Relaxed surfaces of V5O9 (P-1)

Miller indices refer to the conventional cell with roughly a = 5.5 Å, b = 7.0 Å, c = 8.4 Å, alpha = 69.5°, beta = 75.1°, gamma = 71.0°. A slab's termination, or an adsorbate's site, needn't be the most stable one. Unless it was free, the lattice is the bulk crystal's, which may come from another functional.

A (10-1) slab (54 O and 30 V atoms, net moment 42 μB), relaxed in r2SCAN:
84
Lattice="6.9835 0 0 -2.2226 10.0569 0 0 0 26.602" pbc="T T F"
O 2.785 6.342 7.26
O 6.164 3.269 7.754
O 1.731 8.955 7.808
O 2.9 1.525 8.234
V 3.422 4.964 8.215
V -0.111 4.641 8.291
O 5.252 5.741 8.399
V 2.402 7.579 8.517
O 1.706 4.143 8.713
O 4.231 8.34 8.669
O 0.643 6.553 8.847
V 3.419 0.197 9.072
V -1.091 7.477 9.057
O -0.51 9.269 9.141
O 5.283 0.783 9.261
V 4.727 9.982 9.546
O 0.581 1.743 9.615
O 4.138 3.521 9.627
V 5.819 2.482 9.89
V 2.322 2.564 9.86
O 3.072 5.995 9.863
O -0.433 4.4 10.145
O 1.958 8.477 10.324
V 4.776 5.232 10.498
V 1.362 5.277 10.51
O -1.423 7.031 10.749
O 3.035 1.067 10.801
O 4.635 9.637 11.254
O 1.94 3.726 11.36
O 5.757 2.225 11.676
O 1.101 6.349 11.922
V 1.774 8.154 11.976
O 4.672 4.836 12.23
V -1.679 8.123 12.262
O 0.062 8.952 12.391
V 2.921 0.808 12.692
O 3.508 7.408 12.703
V 6.463 0.794 12.781
O 1.179 1.523 12.783
O 2.422 9.823 12.873
O 3.578 2.471 13.23
V 1.824 3.309 13.301
V 5.315 3.309 13.301
O 0.069 4.147 13.372
O -0.998 6.851 13.729
O 2.468 5.094 13.819
V 4.167 5.823 13.821
V 0.726 5.81 13.91
O 4.9 9.266 13.899
O 1.363 7.723 14.211
V 3.103 8.552 14.34
O 5.958 1.781 14.372
V -0.349 8.52 14.626
O 2.546 0.269 14.68
O 4.873 4.392 14.926
O 1.707 2.892 15.242
O 3.773 7.037 15.348
O 0.612 5.55 15.801
O 2.848 9.644 15.853
V 2.285 1.34 16.092
V 5.855 1.386 16.105
O -0.533 8.197 16.278
O 4.081 2.218 16.458
O 0.575 0.622 16.739
V 1.325 4.054 16.742
V 4.811 4.136 16.712
O -0.491 3.097 16.975
O 3.066 4.875 16.987
V 3.681 6.692 17.056
O 5.347 5.835 17.341
V 0.228 6.421 17.53
O 1.935 7.405 17.461
V 2.516 9.198 17.545
O 3.005 0.065 17.755
O 1.941 2.475 17.889
O 4.177 8.334 17.933
V -0.977 9.095 18.085
O 5.379 0.877 18.203
V 3.758 1.977 18.311
V 0.225 1.654 18.387
O 0.747 5.093 18.368
O 4.467 3.349 18.848
O -0.306 7.72 18.794
O 0.862 0.276 19.342

A (021) slab (72 O and 40 V atoms, net moment 56 μB), relaxed in r2SCAN:
112
Lattice="5.4843 0 0 -2.0107 15.5739 0 0 0 28.7711" pbc="T T F"
O 4.809 0.59 7.183
O 0.296 15.452 7.826
V 4.939 2.095 8.089
V 2.044 14.686 8.055
O 4.916 4.075 8.232
O 3.319 13.245 8.314
O 0.865 13.026 8.69
O 3.286 2.208 8.811
O 1.021 6.807 8.874
O 0.683 1.784 9.297
V 2.253 0.624 9.38
V 2.395 11.92 9.376
V 3.449 4.037 9.462
O 1.402 10.327 9.524
O -1.266 11.244 9.488
V -0.638 13.04 9.547
V 0.293 5.393 9.562
O 3.916 5.931 9.697
V 1.231 8.48 9.684
O 1.934 15.335 9.781
O 1.68 4.135 9.946
O -0.867 14.819 10.186
O -0.447 8.563 10.384
O 4.642 3.672 10.798
O 2.786 12.944 10.876
O 2.405 8.118 10.956
V -0.307 10.439 10.978
V 0.871 2.585 11.086
V 4.052 7.118 11.155
O 2.38 1.625 11.264
V 3.05 14.994 11.265
O -0.16 12.445 11.378
O 0.208 5.947 11.477
O 5.188 1.233 11.75
O 3.582 10.469 12.009
O 3.06 5.609 12.205
O 0.854 10.033 12.394
O 1.4 14.868 12.362
V 3.459 12.269 12.546
V 4.528 4.407 12.59
O 0.929 3.694 12.719
V 2.46 9.015 12.747
V 3.511 1.173 12.763
O -1.438 14.268 12.842
O 4.084 7.912 12.899
V 1.48 5.693 12.951
V 0.418 13.498 12.963
O 3.551 3.112 13.262
O 1.906 12.292 13.341
O 1.351 7.509 13.414
O 1.862 1.161 13.884
O -0.654 11.987 13.92
O -0.358 5.565 14.029
V 0.899 10.743 14.215
O 4.589 0.787 14.315
V 1.932 2.974 14.412
V -0.294 7.602 14.359
O 2.533 9.789 14.456
V -1.273 15.407 14.556
O 1.996 5.011 14.742
O -0.225 9.416 14.887
O 0.28 14.163 14.851
O 0.286 3.067 15.357
O 3.205 13.858 15.43
O 3.57 7.464 15.509
V 0.158 4.884 15.82
V -0.791 12.652 15.808
O 3.037 2.664 15.872
O 1.065 11.882 15.929
V 4.661 1.561 16.024
V 3.611 9.403 16.008
O 0.708 6.882 16.052
V 2.594 6.169 16.181
V 1.652 13.881 16.225
O 0.784 0.543 16.377
O 3.711 11.282 16.409
O 4.062 4.967 16.566
O 3.539 0.107 16.762
O 1.934 9.343 17.021
O 1.429 4.63 17.295
O -0.213 13.706 17.393
O -0.742 8.952 17.507
V 2.061 11.156 17.506
V 3.07 3.458 17.616
V 0.767 7.992 17.685
V 1.945 0.137 17.793
O 4.717 2.458 17.815
O 2.325 13.206 17.895
O 2.479 6.905 17.974
O 2.084 2.014 18.387
O 0.493 11.331 18.585
O -0.043 6.441 18.825
O 3.177 10.815 18.99
V 0.407 2.096 19.087
O 3.206 4.646 19.074
O 0.236 0.249 19.247
V 1.345 5.184 19.209
V 0.265 13.11 19.224
V 3.673 6.539 19.309
O 0.892 14.906 19.283
V -0.615 9.953 19.392
V 2.716 14.231 19.395
O 0.954 8.792 19.474
O 0.617 3.769 19.897
O 3.836 8.368 19.96
O -1.238 13.124 20.081
O 2.205 6.501 20.539
O 1.792 12.905 20.457
V 2.182 8.481 20.683
V 3.067 11.464 20.716
O -0.669 10.698 20.945
O 2.313 9.986 21.588

A (01-1) slab (54 O and 30 V atoms, net moment 42 μB), relaxed in r2SCAN with the first 30 atoms held:
84
Lattice="5.4843 0 0 0.9959 11.8161 0 0 0 27.4089" pbc="T T F"
O 4.938 1.394 11.512
O 2.357 0.683 11.588
O 2.206 5.426 11.917
O 4.955 6.055 11.995
V 3.445 2.345 12.32
O 2.218 10.042 12.429
V 0.562 4.652 12.537
O 5.056 10.792 12.626
V 3.318 6.835 12.744
O 1.579 2.877 12.862
V 6.074 9.018 12.951
O 4.418 3.627 13.059
V 3.191 11.324 13.168
O 1.681 7.614 13.493
O 4.43 8.243 13.571
O 3.283 1.17 13.9
O 0.702 0.46 13.976
O 0.65 5.252 14.338
O 3.372 5.839 14.41
V 5.621 11.665 14.458
V 1.695 2.139 14.745
V 4.479 4.344 14.898
O 6.166 9.826 14.857
O 3.788 10.678 14.939
V 1.779 6.549 15.051
V 4.333 8.839 15.338
O 5.586 2.848 15.387
O 2.823 3.435 15.459
O 2.772 8.228 15.82
O 5.675 7.517 15.897
O 5.956 5.967 7.286
O 5.239 10.486 7.618
O 2.511 11.075 7.653
O 4.477 3.384 8.123
V 0.905 7.318 8.243
V 3.805 9.807 8.239
O 1.85 4.004 8.515
O 2.222 8.547 8.505
V 1.094 11.675 8.466
V 5.522 4.554 8.684
O 4.842 8.097 8.732
V 2.891 2.325 8.76
O 4.007 0.867 9.012
O 1.21 1.432 9.228
O 3.976 5.549 9.577
O 1.041 6.222 9.7
O 3.79 10.317 9.978
O 1.068 10.809 10.047
V 2.45 4.868 10.124
V 4.867 7.146 10.465
V 2.162 9.289 10.536
O 2.941 3.034 10.569
O 0.473 3.845 10.608
V 4.941 11.621 10.75
V 1.003 2.055 10.976
O 3.279 7.845 11.071
O 6.011 8.445 11.179
O 4.539 0.433 16.223
O 1.817 1.068 16.327
V 1.273 9.116 16.636
O 4.458 5.073 16.774
V 0.209 1.792 16.948
O 1.841 5.793 16.938
V 3.909 11.486 16.885
O 4.917 9.752 17.24
V 2.895 4.024 17.271
O 2.317 10.426 17.416
V 5.404 6.401 17.486
O 4.061 2.596 17.797
O 1.231 3.178 17.871
O 1.107 7.934 18.275
O 4.018 7.358 18.448
O 0.212 0.738 18.648
V 2.395 6.558 18.665
O 2.909 0.39 18.955
V 5 9.114 19.014
O 2.698 4.7 19.209
O 5.847 5.653 19.24
V 2.335 10.978 19.164
V 4.274 1.59 19.271
V 0.915 4.019 19.434
O 6.3 10.159 19.706
O 3.572 9.659 19.79
O 5.284 2.866 20.238

A (010) slab (72 O and 40 V atoms, net moment 56 μB), relaxed in r2SCAN:
112
Lattice="8.3647 0 0 2.8408 10.5943 0 0 0 27.1624" pbc="T T F"
V 9.87 9.731 7.662
O 7.095 0.861 8.096
O 4.268 1.24 8.079
O 5.624 6.486 8.091
O 8.537 6.214 8.215
O 3.135 9.236 8.209
O 1.804 0.984 8.331
O 5.935 9.015 8.347
O 7.052 3.487 8.432
O 4.454 3.688 8.44
O 3.158 6.29 8.403
V 7.261 7.315 8.427
O 8.557 8.833 8.354
V 5.875 2.271 8.511
V 2.795 2.554 8.546
O 1.828 3.925 8.465
V 4.319 7.836 8.565
V 6.078 10.539 9.142
V 4.558 5.245 9.221
V 1.59 5.653 9.315
V 0.268 0.432 9.451
O 7.309 7.551 10.229
O 3.113 2.055 10.324
O 5.898 2.229 10.279
O 4.539 7.365 10.336
O 8.64 2.089 10.357
V 7.354 3.622 10.4
O 6.012 5.107 10.419
O 10.029 7.355 10.351
O 7.455 10.374 10.424
V 8.745 8.864 10.476
O 10.204 10.132 10.543
O 8.776 4.892 10.568
O 3.209 5.143 10.627
O 4.663 10.424 10.576
V 4.688 1.372 11.492
V 6.114 6.696 11.491
V 3.045 7.068 11.547
V 1.684 1.796 11.579
O 1.801 3.376 12.312
O 7.342 3.507 12.312
O 3.234 8.652 12.298
O 8.751 8.78 12.345
O 4.585 3.139 12.431
O 5.997 8.427 12.444
V 3.428 4.47 12.459
V 8.699 4.789 12.488
V 4.811 9.767 12.457
V 10.134 10.072 12.485
O 6.133 0.939 12.619
O 7.541 6.252 12.616
O 0.543 0.679 12.716
O 3.195 0.777 12.651
O 1.954 5.983 12.727
O 4.629 6.042 12.664
V 6.128 2.673 13.566
V 7.505 7.979 13.596
O 3.315 4.669 14.435
O 4.726 9.973 14.446
O 6.092 4.4 14.547
O 9.005 4.611 14.499
O 7.5 9.713 14.543
O 10.438 9.875 14.511
V 3.5 0.58 14.677
V 0.458 0.885 14.706
O 7.636 2.225 14.719
V 4.934 5.863 14.675
V 1.84 6.182 14.703
O 9.048 7.513 14.731
O 4.882 1.872 14.818
O 2.035 2 14.864
O 6.291 7.145 14.85
O 3.468 7.276 14.85
V 2.223 3.584 15.615
V 3.584 8.857 15.583
V 7.52 3.956 15.671
V 8.945 9.281 15.67
O 2.06 5.509 16.536
O 0.605 0.228 16.586
O 3.43 0.52 16.62
O 4.858 5.76 16.594
O 6.179 0.278 16.739
V 4.889 1.788 16.686
O 7.622 5.545 16.744
O 3.605 3.297 16.811
O 9.095 3.287 16.827
V 6.279 7.03 16.762
O 4.994 8.563 16.806
O 10.52 8.598 16.838
O 6.324 3.101 16.934
O 7.736 8.423 16.883
V 5.001 10.22 17.712
V 3.679 4.999 17.847
V 9.075 5.407 17.941
V 7.555 0.113 18.02
V 0.95 2.816 18.598
V 2.473 8.098 18.617
V 6.372 3.337 18.736
O 3.441 6.727 18.698
O 9.18 6.964 18.722
O 6.582 7.165 18.731
V 7.758 8.381 18.651
O 7.698 1.637 18.815
O 5.076 1.819 18.808
O 2.111 4.362 18.759
O 3.465 9.668 18.832
O 5.096 4.438 18.947
O 2.134 1.416 18.953
O 8.01 4.166 19.072
O 9.365 9.412 19.083
O 6.539 9.791 19.067
V 3.763 0.921 19.501

A (12-1) slab (90 O and 50 V atoms, net moment 70 μB), relaxed in r2SCAN:
140
Lattice="10.8692 0 0 -4.6617 10.1033 0 0 0 27.807" pbc="T T F"
O 4.727 0.915 7.166
O 1.034 4.404 7.206
O -1.258 6.825 7.44
O 1.49 0.965 7.656
V -0.363 5.336 7.78
V 3.203 1.307 7.966
O 4.867 7.611 8.07
O 2.809 9.805 8.233
O 3.286 3.008 8.502
O -1.571 4.153 8.47
O 0.452 8.503 8.467
V 5.634 0.152 8.6
V -1.512 8.202 8.66
O -3.342 8.631 8.83
O 5.811 4.017 8.914
V 1.879 4.279 8.893
V 3.813 8.566 8.904
V 0.471 0.281 8.998
V 7.475 4.389 9.091
O 0.734 5.845 9.115
O 3.543 0.083 9.307
O 9.923 1.433 9.512
O 7.552 5.997 9.791
O 2.762 7.53 9.826
V 6.29 7.484 9.945
O 5.565 1.563 9.998
O 0.948 3.228 9.985
O 5.157 9.142 10.017
V 4.47 3.392 10.078
V 0.792 7.507 10.1
V -1.017 3.284 10.224
O 3.207 4.853 10.156
O -1.103 7.445 10.267
O 7.897 3.187 10.396
O 0.986 0.511 10.859
O 0.935 9.178 11.014
O 3.249 2.172 11.098
O 5.138 6.492 11.05
V 4.233 0.454 11.185
V 9.626 0.563 11.24
O -1.035 4.893 11.192
V 3.236 6.372 11.378
O 7.889 0.6 11.475
V 6.756 2.196 11.476
V -2.226 6.405 11.455
O -3.48 7.895 11.463
V 1.529 2.218 11.564
O 1.267 6.393 11.626
O 5.421 3.65 11.83
O -0.658 2.247 11.925
O -1.513 9.631 12.264
O 3.206 8.035 12.396
V -3.453 9.445 12.504
O 5.491 1.063 12.585
O 7.429 5.379 12.561
V 2.025 9.458 12.598
O 1.223 3.819 12.669
V 0.058 5.485 12.682
V 5.508 5.506 12.696
O 5.51 9.6 12.668
O 3.555 5.341 12.937
O -1.169 6.92 12.913
O 1.356 1.257 13.348
O 7.383 2.64 13.374
O 5.522 7.05 13.748
O 0.816 8.582 13.711
V -0.116 2.635 13.758
V 5.31 2.64 13.756
O -1.206 4.219 13.778
V -1.147 8.56 13.903
V 4.287 8.56 13.903
O 3.573 2.797 14.029
V 2.483 4.382 14.049
V 7.926 4.376 14.051
O -3.11 8.538 14.096
O 3.053 10.069 14.059
O 5.853 4.376 14.433
O 1.011 5.76 14.459
O 3.536 0.096 14.894
O 9.681 1.675 14.87
V 2.309 1.532 15.125
V 7.729 1.51 15.111
O 1.144 3.198 15.138
O 3.065 7.519 15.139
O 5.807 1.637 15.246
O 7.746 5.954 15.222
V 6.549 7.662 15.209
V 1.159 7.675 15.303
O 5.369 9.084 15.411
O -0.781 7.489 15.543
O 3.025 4.769 15.882
O 7.815 3.366 15.977
O 1.101 0.624 16.181
V 0.838 4.798 16.243
V 6.48 4.821 16.331
O 5.347 6.416 16.332
O 1.185 9.225 16.344
V 4.593 0.611 16.352
V 10.001 0.645 16.429
O 3.402 2.124 16.615
V 3.61 6.454 16.567
V -1.866 6.562 16.622
O -0.882 4.844 16.709
O 8.098 0.525 16.757
O -3.229 7.942 16.793
O 1.381 6.505 16.948
O 5.339 3.83 17.411
O -1.191 9.674 17.54
V 3.384 3.732 17.583
O -0.84 2.163 17.65
V 8.766 3.625 17.729
V -3.086 9.613 17.707
O 1.419 3.789 17.822
O 7.671 5.454 17.809
O 3.418 7.977 17.79
V 2.285 9.636 17.862
O 5.684 1.019 18.016
O 5.813 9.59 17.981
O 3.313 5.583 18.295
O -1.176 6.934 18.5
O 1.633 1.172 18.692
V 5.762 2.627 18.716
V 1.897 6.736 18.809
V 0.488 2.738 18.914
O 7.426 3 18.893
V 4.762 8.554 18.903
O 1.047 8.489 18.977
V -0.783 8.918 19.147
V 7.602 6.864 19.207
O 3.938 2.864 19.337
O -0.919 4.009 19.305
O -2.746 8.617 19.34
O 5.765 7.315 19.574
O 3.707 9.509 19.737
V -0.836 5.709 19.841
V 2.73 1.68 20.027
O 0.877 6.052 20.151
O 3.625 0.191 20.367
O 1.333 2.612 20.601
O -2.36 6.101 20.641

A (1-21) slab (90 O and 50 V atoms, net moment 70 μB), relaxed in r2SCAN:
140
Lattice="8.7341 0 0 3.2761 14.4667 0 0 0 28.1195" pbc="T T F"
O 5.573 5.756 7.081
O 2.852 4.836 7.589
O 4.674 3.106 8.08
V 4.708 5.087 8.22
V 2.044 6.559 8.253
O 10.516 8.292 8.393
V 2.76 3.182 8.564
O 1.159 2.669 8.802
O 7.184 1.781 8.896
V 5.5 1.663 9.025
O 9.786 11.026 9.064
O 3.405 1.283 9.236
O 3.661 6.534 9.229
O 9.537 5.746 9.256
O 5.938 4.929 9.671
V 7.758 5.218 9.805
O 8.968 14.191 9.771
O 0.814 0.133 9.885
V 9.494 12.48 9.947
V 9.978 9.229 9.964
V 8.677 1.855 10.078
O 3.259 4.085 10.122
O 8.436 8.76 10.299
O 5.906 12.992 10.36
V 2.594 0.508 10.531
O 5.763 8.068 10.49
O 8.175 3.69 10.639
O 5.384 2.296 10.763
V 2.318 5.611 10.764
V 4.206 7.581 10.811
O 2.142 7.649 10.949
O 10.998 12.589 10.905
V 4.106 13 10.969
O 8.397 11.799 11.177
V 4.96 4.085 11.268
O 7.797 6.166 11.315
O 1.529 1.907 11.476
O 4.576 11.19 11.548
V 6.506 11.535 11.508
O 7.702 1.103 11.609
V 5.728 0.715 11.843
O 4.179 5.963 11.761
V 7.295 8.059 11.759
O 10.608 10.019 11.759
O 3.786 0.353 12.004
O 1.391 4.748 12.028
O 6.869 9.854 12.26
V 8.164 4.553 12.427
O 4.483 13.932 12.432
O 3.933 8.44 12.547
V 9.882 11.808 12.47
O 6.357 4.202 12.562
O 3.824 3.429 12.76
V 10.587 8.309 12.829
V 2.073 3.144 12.891
V 3.691 10.348 12.93
O 9.414 13.585 12.858
V 8.943 1.052 12.994
O 8.86 7.996 12.988
O 6.573 12.337 13.111
O 6.31 7.214 13.259
O 8.733 2.933 13.392
O 5.787 1.642 13.528
V 4.513 6.796 13.648
V 6.194 14.12 13.601
O 2.723 11.874 13.704
O 2.475 6.696 13.817
O 8.877 11.006 13.847
O 2.091 1.421 13.979
V 5.315 3.433 14.06
O 8.539 5.446 14.141
V 6.953 10.667 14.06
O 8.155 0.171 14.302
O 5.028 10.328 14.273
O 2.449 9.46 14.415
V 6.116 0.071 14.471
V 7.712 7.214 14.519
O 4.843 5.225 14.591
O 1.896 3.934 14.728
O 7.596 14.12 14.861
O 7.333 8.997 15.008
V 1.686 5.815 15.126
O 5.046 13.337 15.131
V 8.556 3.723 15.229
V 10.215 10.985 15.189
O 4.492 7.748 15.261
V 3.319 13.025 15.29
O 6.805 3.438 15.359
O 4.272 2.665 15.557
V 4.024 9.525 15.65
O 9.973 12.894 15.572
V 2.465 2.314 15.693
O 9.423 7.401 15.688
O 7.036 11.479 15.86
O 0.504 2.119 16.091
O 6.843 6.514 16.115
V 4.901 6.152 16.277
O 6.45 0.904 16.358
O 3.298 11.315 16.36
V 6.61 13.275 16.36
O 2.927 5.764 16.511
O 9.1 4.96 16.643
V 7.4 9.799 16.612
O 9.33 10.143 16.571
O 2.832 0.701 16.805
V 5.669 2.782 16.851
O 5.509 9.534 16.942
V 9.8 8.333 17.15
O 2.908 8.745 17.214
O 11.764 13.685 17.17
V 9.7 13.753 17.309
V 8.311 1.256 17.355
O 5.245 4.571 17.356
O 2.455 3.177 17.481
V 8.035 6.359 17.589
O 8.143 13.266 17.629
O 7.999 8.342 17.76
O 5.469 12.574 17.82
O 7.371 2.782 17.997
V 1.953 5.012 18.041
O 9.816 6.734 18.234
V 4.412 8.853 18.173
V 3.928 12.105 18.155
V 2.871 1.649 18.314
O 4.938 7.142 18.349
O 4.691 1.938 18.448
O 6.968 0.333 18.89
O 1.092 1.12 18.864
O 7.225 5.584 18.883
V 5.129 5.204 19.094
O 4.12 10.308 19.055
O 3.445 5.086 19.223
O 9.471 4.198 19.318
V 7.869 3.685 19.556
O 3.389 13.042 19.726
V 8.586 0.308 19.867
V 5.921 1.78 19.899
O 5.955 3.761 20.039
O 7.778 2.031 20.531
O 5.057 1.111 21.039

A (011) slab (72 O and 40 V atoms, net moment 56 μB), relaxed in r2SCAN:
112
Lattice="8.8154 0 0 -0.1937 10.9669 0 0 0 26.1119" pbc="T T F"
O 8.124 10.03 7.248
O 8.018 4.476 7.298
O 5.663 0.622 7.676
O 5.68 6.142 7.754
O 2.032 0.549 7.982
O 2.01 6.137 8.018
V 3.928 0.669 8.298
V 3.844 6.111 8.312
V 0.724 10.098 8.251
O 8.014 1.667 8.358
O 7.96 7.118 8.41
V 7.361 5.279 8.481
V 7.098 10.874 8.554
V 6.185 2.236 8.814
O 1.617 3.235 8.822
O 1.562 8.664 8.823
O 4.195 2.348 8.853
V 6.096 7.627 8.911
O 4.124 7.786 8.925
V 0.906 6.831 9.165
V 0.857 1.857 9.305
O 6.39 3.975 9.435
O 6.283 9.385 9.388
O 3.958 4.9 9.586
O 3.834 10.39 9.561
O -0.098 10.709 9.819
O 8.635 5.421 10.055
O 6.424 0.945 10.233
V 3.108 3.264 10.207
V 3.03 8.738 10.243
O 6.213 6.495 10.34
O 2.261 1.56 10.636
O 2.127 7.031 10.654
O 8.633 2.501 10.835
V 5.345 4.769 10.98
O 8.483 8.097 10.998
V 5.227 10.272 10.951
O 1.975 4.273 11.334
O 1.898 9.804 11.376
O 4.538 3.14 11.459
O 4.463 8.63 11.482
V 0.097 4.167 11.599
V 7.63 6.585 11.611
V 0.035 9.677 11.575
V 7.603 1.161 11.768
O 4.373 0.404 12.042
O 6.897 10.232 12.041
O 6.973 4.671 12.096
O 4.273 5.898 12.075
V 2.485 0.544 12.191
V 2.384 5.925 12.17
O 0.447 0.519 12.556
O 0.394 5.999 12.583
O 6.635 2.056 12.839
O 6.62 7.517 12.828
V 4.719 7.558 13.049
V 4.607 2.095 13.063
O 2.705 2.136 13.284
O 2.691 7.596 13.273
O 0.116 3.654 13.529
O 0.063 9.134 13.556
V 6.941 3.728 13.942
V 6.841 9.108 13.921
O 5.053 3.755 14.037
O 2.352 4.982 14.016
O 4.952 9.249 14.07
O 2.235 10.388 14.071
V 1.722 8.492 14.344
V 1.695 3.068 14.501
V 0.413 5.486 14.513
V 0.282 10.942 14.537
O 4.862 1.022 14.63
O 4.788 6.513 14.653
O 7.234 10.816 14.736
O 7.351 5.38 14.778
O 0.842 1.556 15.114
V 3.98 4.884 15.132
V 3.905 10.347 15.161
O 0.692 7.152 15.277
O 7.199 2.622 15.458
O 7.064 8.093 15.476
O 3.112 3.157 15.772
V 6.296 0.915 15.869
V 6.217 6.389 15.905
O 2.901 8.708 15.879
O 0.691 4.232 16.057
O 0.414 9.911 16.293
O 5.367 4.753 16.526
O 5.297 10.23 16.551
O 3.042 0.268 16.724
O 2.936 5.678 16.677
V 8.468 7.796 16.807
V 8.419 2.822 16.947
O 5.202 1.867 17.187
V 3.229 2.026 17.201
O 7.764 0.989 17.289
O 7.708 6.418 17.29
O 5.131 7.305 17.259
V 3.14 7.417 17.298
V 1.965 4.374 17.63
V 2.034 9.746 17.558
O 1.366 2.535 17.702
V 5.482 3.542 17.8
O 1.311 7.986 17.754
V 5.398 8.984 17.814
V 8.407 10.522 17.861
O 7.316 3.516 18.094
O 7.294 9.104 18.13
O 3.645 3.511 18.358
O 3.663 9.031 18.436
O 1.307 5.177 18.814
O 1.008 10.589 18.864
